Relaxed structures from a DFT study of a Si dangling bond (backed by three Si) near the interface of SiO2 on Si0.75Ge0.25(001) strained to Si

They can include metastable forms and reference structures, such as a clean host or a free molecule. Learned potentials proposed many of the starting structures, and made any amorphous part.

A reaction's end (Ge20H8NO69Si113, net moment 1 μB), relaxed in r2SCAN:
211
Lattice="10.8886 0 0 0 10.8886 0 0.5327 0.1803 30.2467" pbc="T T T"
O 2.839 8.198 0.115
O 8.35 2.715 0.197
Si 4.43 4.129 0.631
Si 1.683 7.106 0.589
Si 3.94 9.319 0.649
Si 1.308 1.299 0.724
Si 7.27 1.588 0.749
Si 9.472 3.758 0.826
Si 9.254 9.192 0.876
Si 7.564 7.527 0.975
Si 2.844 5.431 1.833
Si 8.375 5.53 1.931
Si 2.855 0.06 1.962
Si 5.714 2.795 2.041
Si 0.167 8.211 2.005
Si 5.578 8.252 1.992
Si 8.305 0.024 2.132
Si 0.066 2.611 2.182
Si 4.239 1.433 3.314
Si 1.532 4.08 3.302
Si 4.217 6.792 3.27
Si 7.039 4.18 3.379
Si 9.715 6.83 3.371
Si 1.527 9.574 3.362
Si 6.878 9.589 3.436
Si 9.63 1.321 3.551
Si 2.899 2.779 4.694
Ge 0.163 5.42 4.743
Ge 5.561 5.461 4.735
Si 2.906 8.189 4.666
Si 8.319 8.204 4.699
Ge 5.521 0.059 4.795
Si 8.33 2.8 4.785
Ge 0.146 10.835 4.838
Ge 1.544 1.416 6.143
Si 4.212 4.094 6.147
Ge 1.553 6.85 6.123
Ge 6.968 6.862 6.141
Si 4.18 9.522 6.146
Ge 6.95 1.444 6.176
Si 9.686 4.087 6.183
Si 9.629 9.49 6.184
Si 0.145 2.742 7.548
Si 5.562 2.779 7.547
Si 8.322 5.45 7.516
Si 2.887 5.461 7.527
Si 5.564 8.211 7.522
Si 11.02 8.166 7.522
Si 2.861 10.89 7.526
Si 8.31 10.905 7.531
Si 4.2 1.398 8.865
Si 9.655 1.386 8.904
Si 1.534 4.084 8.883
Si 6.967 4.102 8.892
Si 4.22 6.847 8.897
Si 9.666 6.81 8.876
Si 1.493 9.528 8.877
Si 6.937 9.552 8.884
Si 8.31 8.179 10.213
Si 2.896 2.753 10.263
Si 8.314 2.76 10.281
Ge 11.018 5.415 10.26
Ge 5.585 5.453 10.281
Si 2.864 8.213 10.264
Ge 5.539 10.922 10.259
Ge 11.007 10.871 10.285
Si 9.608 9.486 11.64
Ge 1.545 1.383 11.67
Ge 6.905 1.428 11.693
Si 4.232 4.081 11.686
Si 9.67 4.076 11.695
Ge 1.527 6.804 11.664
Ge 6.989 6.846 11.688
Si 4.178 9.58 11.673
Si 11.049 2.728 13.04
Si 10.947 8.113 12.998
Si 5.566 8.248 12.989
Si 8.234 10.835 12.98
Si 2.922 5.442 13.06
Si 8.346 5.442 13.086
Si 2.869 10.915 13.125
Si 5.547 2.792 13.153
Si 9.616 1.299 14.243
Si 1.429 9.441 14.304
Si 1.565 4.066 14.4
Si 4.277 6.897 14.363
Si 6.888 9.538 14.422
Si 6.988 4.144 14.493
Si 9.657 6.81 14.49
Si 4.194 1.429 14.553
Si 10.905 10.759 15.576
Si 8.382 2.66 15.695
Si 2.812 8.168 15.691
Ge 11.099 5.42 15.809
Ge 5.777 5.746 15.831
Si 8.281 8.229 15.796
Si 3.034 2.982 15.937
Ge 5.587 10.926 15.901
O 1.084 0.897 16.286
Si 10.084 3.627 16.974
Si 7.307 1.17 17.145
Si 4.215 4.611 17.073
Si 1.823 6.583 17.112
Si 3.962 9.618 17.088
Si 9.427 9.766 17.089
Si 0.818 2.014 17.429
O 2.325 2.632 17.441
Ge 6.945 7.186 17.489
O 3.037 5.616 17.645
O 8.378 10.914 17.649
H 3.035 10.539 17.804
O 5.024 3.99 18.346
H 9.658 3.99 18.339
O 1.114 7.223 18.432
O 10.002 8.979 18.416
O 6.811 2.019 18.452
Si 5.344 8.565 18.601
O 11.208 1.209 18.746
Si 6.325 3.417 19.102
O 7.553 4.485 19.156
O 9.598 6.428 19.188
Si 10.641 7.682 19.159
Si 8.015 6.041 19.369
O 5.938 9.858 19.452
O 4.766 7.535 19.758
Si 10.919 1.246 20.329
O 5.844 3.124 20.604
O 9.328 1.185 20.694
O 11.052 8.145 20.657
O 0.661 2.62 20.869
Si 5.637 10.417 20.945
O 4.644 0.799 21.01
O 7.751 6.351 20.961
O 0.701 10.793 20.963
O 3.252 2.983 21.232
Si 4.568 7.676 21.362
Si 4.712 2.356 21.453
O 1.58 4.982 21.604
Si 10.936 9.452 21.598
O 7.035 10.905 21.569
O 3.041 7.279 21.72
Si 8.594 0.262 21.817
Si 1.77 3.361 21.767
O 4.936 9.206 21.777
O 9.354 9.722 21.851
O 5.52 6.677 22.199
Si 7.022 6.122 22.392
Si 2.319 6.082 22.53
O 7.01 4.561 22.854
O 5.208 2.543 22.989
O 0.786 9.182 23.004
O 8.742 0.98 23.252
O 1.495 2.842 23.272
O 3.454 5.242 23.326
O 1.323 6.698 23.641
O 7.707 6.977 23.595
Si 6.215 3.512 23.811
H 1.976 3.227 24.012
Si 0.668 8.076 24.168
O 10.018 7.782 24.495
Si 8.091 1.208 24.701
O 7.208 2.566 24.67
O 5.356 4.392 24.869
Si 3.917 5.113 24.856
Si 8.588 7.225 24.923
O 7.187 10.794 25.114
O 2.772 4.179 25.531
O 4.022 6.574 25.533
O 1.379 8.614 25.499
O 9.318 1.412 25.733
O 8.757 5.81 25.72
O 7.945 8.35 25.923
O 5.431 8.83 25.934
Si 6.875 9.562 26.123
H 2.81 10.609 26.121
O 0.756 2.681 26.361
Si 4.527 7.657 26.62
Si 2.134 9.43 26.671
Si 10.163 2.207 26.849
Si 2.021 3.572 26.828
O 9.358 3.584 27.185
Si 8.982 5.153 27.18
O 3.25 8.395 27.282
O 3.075 2.624 27.599
O 5.269 4.108 27.601
O 6.933 10.188 27.631
O 1.591 4.821 27.75
O 5.409 6.813 27.713
O 1.06 9.913 27.784
O 5.325 1.417 27.974
O 7.588 5.346 27.996
O 10.135 6.023 27.954
O 10.354 1.17 28.081
Si 4.537 2.799 28.256
Si 5.989 5.393 28.271
Si 6.159 0.239 28.723
Si 0.578 5.539 28.786
Si 11.037 10.771 28.812
H 8.043 6.942 28.855
H 8.366 8.556 28.955
H 6.816 8.005 29.098
N 7.785 7.802 29.339
O 1.38 6.745 29.502
O 9.924 9.773 29.476
O 5.168 10.139 29.536
O 7.233 0.96 29.679
O 4.437 3.138 29.83
O 10.951 4.434 29.829
O 5.785 5.369 29.879
H 2.357 2.452 30.006
O 1.01 0.372 30.075

A reaction's end (Ge20H8NO69Si113, net moment 1 μB), relaxed in r2SCAN:
211
Lattice="10.8886 0 0 0 10.8886 0 0.5327 0.1803 30.2467" pbc="T T T"
O 2.805 8.197 0.093
O 8.364 2.672 0.189
Si 4.442 4.123 0.615
Si 1.675 7.087 0.581
Si 7.881 7.364 0.624
Si 3.881 9.341 0.609
Si 1.346 1.34 0.743
Si 7.267 1.556 0.717
Si 9.507 3.701 0.8
Si 9.348 9.17 0.778
H 6.395 7.353 1.461
Si 2.817 5.399 1.824
Si 8.436 5.475 1.886
Si 2.847 0.061 1.977
Si 5.725 2.782 2.027
Si 0.2 8.216 2.01
Si 5.338 8.302 2.129
Si 8.296 10.841 2.062
Si 0.041 2.558 2.199
Si 4.249 1.425 3.31
Si 1.499 4.055 3.299
Si 4.089 6.758 3.346
Si 9.714 6.824 3.339
Si 7.03 4.191 3.35
Si 1.522 9.578 3.383
Si 6.869 9.555 3.404
Si 9.575 1.269 3.53
Si 2.884 2.762 4.692
Ge 0.14 5.412 4.735
Ge 5.538 5.447 4.726
Si 2.837 8.177 4.734
Si 8.3 8.168 4.686
Ge 5.519 0.032 4.78
Si 8.3 2.781 4.767
Ge 0.111 10.825 4.838
Ge 1.518 1.403 6.135
Si 4.19 4.082 6.145
Ge 6.94 6.843 6.135
Ge 6.925 1.43 6.17
Si 9.663 4.069 6.165
Ge 1.491 6.831 6.162
Si 4.169 9.512 6.151
Si 9.598 9.471 6.178
Si 11.015 2.734 7.544
Si 5.535 2.762 7.547
Si 2.864 5.447 7.533
Si 8.298 5.432 7.508
Si 5.549 8.199 7.528
Si 10.969 8.155 7.547
Si 2.839 10.881 7.523
Si 8.288 10.895 7.528
Si 4.174 1.385 8.867
Si 9.638 1.374 8.901
Si 1.511 4.072 8.887
Si 6.944 4.087 8.889
Si 4.2 6.834 8.899
Si 9.627 6.79 8.889
Si 1.469 9.517 8.877
Si 6.917 9.544 8.888
Si 8.282 8.168 10.222
Si 2.874 2.742 10.267
Si 8.296 2.748 10.278
Ge 5.567 5.442 10.282
Ge 10.996 5.404 10.262
Si 2.843 8.203 10.263
Ge 5.517 10.913 10.26
Ge 10.99 10.864 10.286
Si 9.59 9.477 11.639
Ge 1.525 1.374 11.674
Ge 6.885 1.42 11.69
Si 4.213 4.072 11.686
Si 9.649 4.064 11.695
Ge 1.506 6.795 11.662
Ge 6.964 6.836 11.694
Si 4.157 9.569 11.673
Si 11.031 2.72 13.042
Si 10.93 8.105 12.997
Si 5.545 8.24 12.992
Si 8.214 10.827 12.976
Si 2.904 5.436 13.059
Si 8.328 5.434 13.087
Si 2.852 10.906 13.126
Si 5.532 2.785 13.152
Si 9.596 1.29 14.24
Si 1.413 9.431 14.304
Si 1.548 4.06 14.399
Si 4.26 6.889 14.364
Si 6.871 9.532 14.42
Si 6.971 4.137 14.494
Si 9.641 6.803 14.489
Si 4.179 1.421 14.551
Si 10.891 10.755 15.571
Si 8.368 2.654 15.692
Si 2.798 8.162 15.691
Ge 11.084 5.414 15.809
Ge 5.765 5.744 15.832
Si 8.269 8.226 15.792
Si 3.023 2.978 15.933
Ge 5.572 10.92 15.9
O 1.072 0.901 16.265
Si 10.07 3.619 16.973
Si 7.294 1.166 17.143
Si 4.204 4.606 17.073
Si 1.811 6.577 17.11
Si 3.947 9.614 17.087
Si 9.416 9.763 17.086
Si 0.808 2.008 17.42
O 2.315 2.626 17.434
Ge 6.934 7.188 17.485
O 3.023 5.608 17.641
O 8.364 10.909 17.643
H 3.016 10.537 17.795
O 5.013 3.984 18.343
H 9.642 3.979 18.337
O 6.803 2.019 18.446
O 1.105 7.223 18.426
O 9.99 8.974 18.409
Si 5.334 8.567 18.6
O 11.201 1.193 18.729
Si 6.317 3.417 19.101
O 7.542 4.488 19.147
O 9.591 6.422 19.17
Si 10.63 7.678 19.154
Si 8.007 6.042 19.364
O 5.926 9.862 19.444
O 4.762 7.532 19.751
Si 10.922 1.236 20.316
O 5.844 3.122 20.602
O 11.04 8.14 20.65
O 9.332 1.176 20.678
O 0.669 2.611 20.845
Si 5.64 10.413 20.946
O 0.708 10.784 20.944
O 4.653 0.798 21.021
O 7.75 6.365 20.951
O 3.256 2.973 21.228
Si 4.566 7.67 21.359
Si 4.716 2.356 21.46
O 1.584 4.973 21.583
Si 10.944 9.448 21.594
O 7.045 10.89 21.558
O 3.04 7.27 21.709
Si 8.6 0.263 21.813
Si 1.771 3.353 21.755
O 4.936 9.2 21.77
O 9.367 9.727 21.862
O 5.521 6.671 22.189
Si 7.028 6.13 22.389
Si 2.321 6.069 22.518
O 7.024 4.565 22.832
O 5.216 2.555 22.991
O 0.814 9.172 22.985
O 8.744 1.005 23.234
O 1.485 2.834 23.256
O 3.454 5.227 23.313
O 1.319 6.681 23.622
O 7.705 6.987 23.589
Si 6.229 3.529 23.803
H 1.965 3.208 24.002
Si 0.674 8.064 24.148
O 10.021 7.787 24.455
Si 8.098 1.228 24.688
O 7.223 2.589 24.662
Si 3.929 5.12 24.844
O 5.378 4.422 24.854
Si 8.593 7.249 24.916
O 7.181 10.82 25.083
O 2.806 4.168 25.527
O 4.01 6.588 25.502
O 1.387 8.594 25.479
O 9.328 1.427 25.717
O 8.753 5.855 25.736
O 7.968 8.4 25.889
O 5.446 8.819 25.872
H 2.866 10.592 25.973
Si 6.87 9.581 26.087
O 0.771 2.703 26.31
Si 4.54 7.665 26.586
Si 2.177 9.456 26.593
Si 10.176 2.249 26.813
Si 2.027 3.583 26.815
O 9.383 3.623 27.151
Si 8.965 5.189 27.198
O 3.277 8.432 27.246
O 3.048 2.631 27.629
O 5.217 4.147 27.607
O 6.888 10.209 27.589
O 1.592 4.839 27.724
O 5.397 6.819 27.688
O 1.13 10.013 27.691
O 5.315 1.434 27.941
O 7.564 5.275 27.981
O 10.135 6.028 27.971
O 10.385 1.232 28.059
Si 4.53 2.814 28.243
Si 5.995 5.418 28.267
Si 6.133 0.242 28.691
H 8.128 8.389 28.684
Si 11.129 10.851 28.748
Si 0.571 5.524 28.774
H 6.656 7.773 29.2
N 7.631 7.896 29.409
O 10.059 9.844 29.44
O 1.369 6.723 29.512
O 5.115 10.185 29.529
O 7.209 0.96 29.65
O 4.478 3.112 29.832
O 10.984 4.386 29.811
O 5.757 5.39 29.88
O 1.161 0.466 29.963
H 2.423 2.602 30.168

A reaction's end (Ge20H8NO69Si113, net moment 1 μB), relaxed in r2SCAN:
211
Lattice="10.8886 0 0 0 10.8886 0 0.5327 0.1803 30.2467" pbc="T T T"
O 2.837 8.198 0.116
O 8.348 2.715 0.198
Si 4.429 4.129 0.632
Si 1.681 7.106 0.59
Si 3.937 9.32 0.65
Si 1.306 1.3 0.725
Si 7.268 1.589 0.75
Si 9.47 3.758 0.828
Si 9.253 9.193 0.878
Si 7.563 7.528 0.978
Si 2.842 5.431 1.833
Si 8.373 5.53 1.934
Si 2.853 0.06 1.964
Si 5.712 2.796 2.043
Si 0.166 8.211 2.007
Si 5.576 8.252 1.993
Si 8.303 0.025 2.133
Si 0.064 2.611 2.183
Si 4.237 1.434 3.315
Si 1.53 4.081 3.302
Si 4.215 6.792 3.271
Si 7.037 4.18 3.38
Si 9.714 6.831 3.372
Si 1.525 9.574 3.363
Si 6.877 9.589 3.437
Si 9.628 1.321 3.552
Si 2.897 2.779 4.696
Ge 0.161 5.42 4.744
Ge 5.559 5.461 4.736
Si 2.905 8.189 4.667
Si 8.317 8.205 4.7
Ge 5.519 0.059 4.797
Si 8.328 2.8 4.787
Ge 0.144 10.835 4.839
Ge 1.542 1.416 6.144
Si 4.21 4.094 6.148
Ge 1.552 6.85 6.124
Ge 6.966 6.862 6.143
Si 4.178 9.522 6.148
Ge 6.948 1.444 6.177
Si 9.685 4.087 6.185
Si 9.627 9.49 6.186
Si 0.144 2.742 7.55
Si 5.56 2.779 7.548
Si 8.321 5.45 7.517
Si 2.886 5.461 7.528
Si 5.562 8.211 7.523
Si 11.018 8.167 7.523
Si 2.859 10.89 7.527
Si 8.309 10.905 7.532
Si 4.199 1.398 8.866
Si 9.653 1.386 8.906
Si 1.532 4.084 8.884
Si 6.966 4.102 8.893
Si 4.218 6.847 8.899
Si 9.665 6.81 8.877
Si 1.492 9.528 8.878
Si 6.936 9.552 8.885
Si 8.309 8.179 10.214
Si 2.894 2.753 10.264
Si 8.313 2.76 10.283
Ge 11.016 5.415 10.261
Ge 5.583 5.453 10.282
Si 2.862 8.213 10.265
Ge 5.537 10.922 10.26
Ge 11.005 10.871 10.286
Si 9.607 9.486 11.642
Ge 1.543 1.383 11.671
Ge 6.903 1.428 11.694
Si 4.23 4.081 11.687
Si 9.668 4.076 11.696
Ge 1.525 6.804 11.665
Ge 6.987 6.846 11.689
Si 4.177 9.58 11.674
Si 11.048 2.728 13.041
Si 10.945 8.113 12.999
Si 5.565 8.247 12.99
Si 8.232 10.834 12.98
Si 2.92 5.442 13.061
Si 8.344 5.442 13.087
Si 2.868 10.915 13.126
Si 5.546 2.791 13.154
Si 9.614 1.298 14.244
Si 1.427 9.44 14.305
Si 1.564 4.066 14.401
Si 4.276 6.897 14.364
Si 6.887 9.538 14.423
Si 6.987 4.143 14.494
Si 9.655 6.81 14.491
Si 4.192 1.429 14.554
Si 10.904 10.759 15.577
Si 8.38 2.659 15.696
Si 2.81 8.167 15.692
Ge 11.097 5.419 15.81
Ge 5.776 5.745 15.832
Si 8.28 8.228 15.797
Si 3.032 2.981 15.938
Ge 5.585 10.925 15.902
O 1.082 0.897 16.287
Si 10.082 3.626 16.975
Si 7.306 1.169 17.146
Si 4.214 4.611 17.074
Si 1.821 6.582 17.113
Si 3.961 9.618 17.089
Si 9.426 9.765 17.09
Si 0.816 2.014 17.43
O 2.324 2.631 17.442
Ge 6.943 7.186 17.49
O 3.036 5.616 17.646
O 8.376 10.914 17.65
H 3.034 10.539 17.805
O 5.023 3.99 18.347
H 9.656 3.99 18.34
O 1.112 7.223 18.433
O 10 8.979 18.417
O 6.81 2.018 18.453
Si 5.342 8.564 18.602
O 11.207 1.209 18.747
Si 6.324 3.417 19.103
O 7.551 4.484 19.157
O 9.597 6.427 19.189
Si 10.639 7.681 19.16
Si 8.013 6.04 19.369
O 5.936 9.857 19.453
O 4.763 7.534 19.758
Si 10.917 1.245 20.33
O 5.843 3.123 20.605
O 9.326 1.184 20.695
O 11.05 8.143 20.658
O 0.659 2.619 20.871
Si 5.635 10.416 20.946
O 4.643 0.798 21.011
O 7.749 6.351 20.962
O 0.699 10.792 20.963
O 3.251 2.982 21.233
Si 4.566 7.675 21.363
Si 4.71 2.356 21.453
O 1.578 4.981 21.606
Si 10.935 9.451 21.599
O 7.033 10.904 21.57
O 3.039 7.278 21.721
Si 8.592 0.261 21.817
Si 1.769 3.36 21.769
O 4.933 9.205 21.777
O 9.352 9.721 21.852
O 5.518 6.676 22.199
Si 7.02 6.121 22.393
Si 2.317 6.081 22.531
O 7.009 4.56 22.854
O 5.207 2.542 22.99
O 0.785 9.181 23.004
O 8.74 0.98 23.253
O 1.496 2.841 23.273
O 3.452 5.241 23.327
O 1.322 6.698 23.642
O 7.705 6.977 23.595
Si 6.213 3.511 23.811
H 1.976 3.225 24.013
Si 0.666 8.075 24.169
O 10.016 7.782 24.495
Si 8.09 1.208 24.701
O 7.207 2.565 24.671
O 5.354 4.391 24.87
Si 3.916 5.113 24.856
Si 8.586 7.225 24.924
O 7.186 10.793 25.115
O 2.77 4.18 25.533
O 4.022 6.574 25.532
O 1.376 8.614 25.499
O 9.318 1.412 25.733
O 8.755 5.809 25.72
O 7.943 8.349 25.923
O 5.429 8.831 25.936
Si 6.874 9.562 26.124
H 2.808 10.608 26.12
O 0.755 2.681 26.362
Si 4.526 7.657 26.62
Si 2.132 9.429 26.671
Si 10.162 2.207 26.849
Si 2.02 3.572 26.829
O 9.356 3.584 27.185
Si 8.981 5.153 27.18
O 3.247 8.394 27.282
O 3.074 2.623 27.6
O 5.267 4.109 27.601
O 6.932 10.188 27.632
O 5.407 6.813 27.714
O 1.589 4.82 27.752
O 1.059 9.913 27.785
O 5.325 1.417 27.974
O 7.586 5.346 27.996
O 10.134 6.022 27.955
O 10.351 1.169 28.082
Si 4.536 2.799 28.256
Si 5.988 5.394 28.271
Si 6.158 0.239 28.724
Si 0.576 5.539 28.787
Si 11.036 10.772 28.813
H 8.041 6.941 28.857
H 8.365 8.556 28.957
H 6.815 8.005 29.1
N 7.784 7.802 29.341
O 1.378 6.745 29.503
O 9.924 9.773 29.478
O 5.166 10.14 29.537
O 7.231 0.96 29.68
O 4.436 3.138 29.83
O 10.949 4.435 29.831
O 5.784 5.37 29.879
H 2.357 2.455 30.009
O 1.011 0.374 30.073

A reaction's end (Ge20H8NO69Si113, net moment 1 μB), relaxed in r2SCAN:
211
Lattice="10.8886 0 0 0 10.8886 0 0.5327 0.1803 30.2467" pbc="T T T"
O 2.784 8.233 0.12
O 8.324 2.745 0.218
H 7.459 9.322 0.516
Si 4.406 4.138 0.63
Si 1.627 7.131 0.555
Si 3.905 9.352 0.61
Si 1.29 1.328 0.726
Si 7.237 1.618 0.747
Si 9.443 3.792 0.833
Si 7.401 7.427 0.775
Si 9.069 9.249 0.764
Si 2.801 5.45 1.821
Si 8.315 5.531 1.949
Si 0.067 8.224 1.949
Si 5.541 8.243 1.942
Si 2.82 0.068 1.969
Si 8.291 0.077 2.139
Si 5.677 2.804 2.055
Si 10.923 2.628 2.192
Si 4.22 1.422 3.32
Si 1.504 4.097 3.301
Si 4.189 6.797 3.254
Si 1.46 9.567 3.326
Si 7.007 4.168 3.398
Si 9.687 6.824 3.355
Si 6.876 9.569 3.384
Si 9.617 1.337 3.573
Si 2.86 8.192 4.65
Si 2.878 2.781 4.699
Ge 0.137 5.433 4.743
Ge 5.533 5.469 4.732
Si 8.299 8.205 4.704
Ge 5.517 0.036 4.775
Si 8.302 2.799 4.816
Ge 0.13 10.835 4.843
Ge 1.526 1.415 6.144
Si 4.193 4.098 6.147
Ge 1.53 6.852 6.122
Ge 6.944 6.861 6.138
Si 4.157 9.519 6.129
Ge 6.926 1.422 6.18
Si 9.668 4.096 6.189
Si 9.61 9.492 6.187
Si 5.544 2.774 7.547
Si 2.868 5.464 7.531
Si 8.303 5.458 7.524
Si 5.543 8.213 7.521
Si 11.004 8.17 7.529
Si 2.851 10.893 7.525
Si 8.293 10.901 7.545
Si 11.019 2.744 7.552
Si 4.185 1.398 8.87
Si 9.64 1.387 8.911
Si 1.517 4.086 8.889
Si 6.95 4.1 8.894
Si 4.205 6.847 8.902
Si 9.652 6.813 8.884
Si 1.481 9.532 8.88
Si 6.916 9.55 8.891
Si 8.294 8.18 10.22
Si 2.882 2.755 10.269
Si 8.301 2.762 10.287
Ge 11.004 5.418 10.267
Ge 5.572 5.454 10.285
Si 2.851 8.216 10.269
Ge 5.525 10.926 10.266
Ge 10.997 10.875 10.29
Si 9.596 9.489 11.643
Ge 1.534 1.385 11.677
Ge 6.893 1.43 11.699
Si 4.22 4.082 11.691
Si 9.658 4.077 11.701
Ge 1.515 6.806 11.668
Ge 6.977 6.844 11.693
Si 4.167 9.581 11.679
Si 11.039 2.73 13.046
Si 10.936 8.115 13.002
Si 5.558 8.249 12.994
Si 8.224 10.838 12.984
Si 2.912 5.445 13.064
Si 8.336 5.444 13.093
Si 2.859 10.917 13.131
Si 5.538 2.795 13.159
Si 9.606 1.3 14.248
Si 1.419 9.441 14.308
Si 1.557 4.068 14.404
Si 4.271 6.897 14.367
Si 6.881 9.54 14.427
Si 6.979 4.145 14.501
Si 9.648 6.811 14.496
Si 4.187 1.43 14.558
Si 10.899 10.762 15.582
Si 8.375 2.661 15.701
Si 2.805 8.168 15.691
Ge 11.091 5.42 15.814
Ge 5.773 5.751 15.839
Si 8.274 8.232 15.803
Si 3.03 2.985 15.94
Ge 5.579 10.926 15.906
O 1.079 0.905 16.281
Si 10.079 3.625 16.982
Si 4.212 4.613 17.08
Si 1.817 6.584 17.113
Si 3.953 9.618 17.09
Si 9.422 9.769 17.096
Si 7.3 1.172 17.151
Si 0.817 2.014 17.434
O 2.323 2.634 17.441
Ge 6.94 7.191 17.497
O 3.031 5.617 17.645
O 8.371 10.916 17.651
H 3.022 10.54 17.798
H 9.651 3.99 18.344
O 5.019 3.992 18.351
O 1.11 7.231 18.428
O 9.997 8.981 18.42
O 6.805 2.024 18.453
Si 5.332 8.567 18.606
O 11.216 1.204 18.748
Si 6.322 3.422 19.11
O 7.55 4.491 19.151
O 9.598 6.429 19.18
Si 10.639 7.684 19.163
Si 8.015 6.044 19.376
O 5.923 9.864 19.446
O 4.755 7.535 19.757
Si 10.935 1.24 20.335
O 5.851 3.129 20.612
O 9.343 1.179 20.692
O 11.055 8.143 20.657
O 0.683 2.613 20.869
Si 5.642 10.414 20.949
O 4.66 0.803 21.026
O 7.759 6.355 20.965
O 0.718 10.786 20.961
O 3.269 2.981 21.254
Si 4.567 7.672 21.367
Si 4.729 2.359 21.475
O 1.592 4.975 21.619
Si 10.953 9.448 21.607
O 7.052 10.886 21.551
O 3.044 7.272 21.729
Si 8.605 0.259 21.817
Si 1.783 3.356 21.782
O 4.939 9.202 21.775
O 9.372 9.723 21.862
O 5.526 6.671 22.189
Si 7.03 6.13 22.402
Si 2.332 6.073 22.55
O 7.026 4.569 22.86
O 5.241 2.543 23.004
O 0.812 9.172 23.003
O 8.736 0.989 23.243
O 1.5 2.83 23.28
O 3.47 5.235 23.34
O 7.705 6.998 23.594
O 1.332 6.69 23.654
Si 6.241 3.521 23.829
H 1.974 3.209 24.028
Si 0.674 8.071 24.174
O 10.02 7.788 24.476
Si 8.107 1.212 24.703
O 7.244 2.583 24.682
O 5.378 4.395 24.884
Si 3.94 5.119 24.874
Si 8.59 7.243 24.927
O 7.191 10.813 25.12
O 2.797 4.179 25.545
O 4.036 6.589 25.523
O 1.375 8.611 25.507
O 9.355 1.387 25.714
O 8.755 5.829 25.715
O 7.96 8.379 25.915
O 5.441 8.843 25.904
Si 6.878 9.576 26.126
H 2.838 10.604 26.054
O 0.814 2.628 26.312
Si 4.553 7.669 26.614
Si 2.165 9.442 26.645
Si 10.213 2.195 26.81
Si 2.035 3.554 26.824
O 9.448 3.587 27.125
Si 8.962 5.127 27.16
O 3.273 8.414 27.269
O 3.075 2.624 27.631
O 6.901 10.205 27.636
O 5.17 4.228 27.664
O 1.546 4.788 27.738
O 5.428 6.852 27.708
O 1.122 9.957 27.771
O 5.369 1.497 27.948
O 7.553 5.133 27.919
O 10.101 6.012 27.955
O 10.387 1.188 28.071
Si 4.544 2.858 28.262
Si 6.033 5.472 28.319
Si 6.141 0.284 28.707
Si 0.551 5.534 28.764
H 8.595 7.251 28.823
Si 11.072 10.787 28.791
H 7.326 8.274 28.884
N 7.73 7.449 29.312
O 9.973 9.777 29.426
O 1.364 6.749 29.462
O 5.094 10.237 29.522
O 7.212 0.987 29.687
O 4.445 3.112 29.862
O 10.943 4.466 29.86
O 5.774 5.378 29.926
H 2.347 2.511 30.044
O 1.028 0.399 30.066
